Relaxed crystal structures

LiMoN2 (R3m), relaxed in r2SCAN:
{"group": "R3m", "cell": {"a": 2.891, "c": 15.943}, "sites": [["Li", "3a", 0, 0, 0], ["Mo", "3a", 0, 0, 0.1725], ["N", "3a", 0, 0, 0.4298], ["N", "3a", 0, 0, 0.5829]]}

ScMoN2 (R-3m), relaxed in r2SCAN:
{"group": "R-3m", "cell": {"a": 3.079, "c": 15.408}, "sites": [["Sc", "3a", 0, 0, 0], ["Mo", "3b", 0, 0, 0.5], ["N", "6c", 0, 0, 0.2502]]}

Mo4N3 (Imm2), relaxed in r2SCAN:
{"group": "Imm2", "cell": {"a": 2.855, "b": 7.098, "c": 7.493}, "sites": [["Mo", "2a", 0, 0, 0], ["Mo", "2a", 0, 0, 0.3491], ["Mo", "4d", 0, 0.2039, 0.672], ["N", "2b", 0, 0.5, 0.0621], ["N", "4d", 0, 0.2999, 0.3863]]}

CeMoN2 (Pnma), relaxed in r2SCAN:
{"group": "Pnma", "cell": {"a": 5.741, "b": 3.247, "c": 10.848}, "sites": [["Ce", "4c", 0.0724, 0.25, 0.1466], ["Mo", "4c", 0.436, 0.25, 0.9046], ["N", "4c", 0.168, 0.25, 0.7532], ["N", "4c", 0.2475, 0.25, 0.4929]]}
